Relaxed structures from a DFT study of the gas-phase oxidative addition Pt(CH3)2(CO)2 + NH3 → PtH(CH3)2(NH2)(CO)2

They can include metastable forms and fragments. Learned potentials proposed many of the starting structures.

A free molecule (4 C, 9 H, 1 N, 2 O and 1 Pt atoms, singlet), relaxed in ωB97X-D3(BJ):
17
pbc="F F F"
Pt -0.533 0.247 0.195
C 0.528 -1.226 1.2
H 0.81 -0.851 2.191
H -0.052 -2.151 1.333
H 1.436 -1.46 0.628
C 0.514 -0.271 -1.613
H 1.431 0.336 -1.666
H 0.798 -1.334 -1.607
H -0.065 -0.082 -2.531
C -1.93 -1.033 -0.186
O -2.702 -1.84 -0.377
C -1.316 1.915 -0.675
O -1.629 2.902 -1.123
H -1.198 0.624 1.635
N 0.986 1.527 0.636
H 1.85 1.1 0.317
H 1.071 1.597 1.644
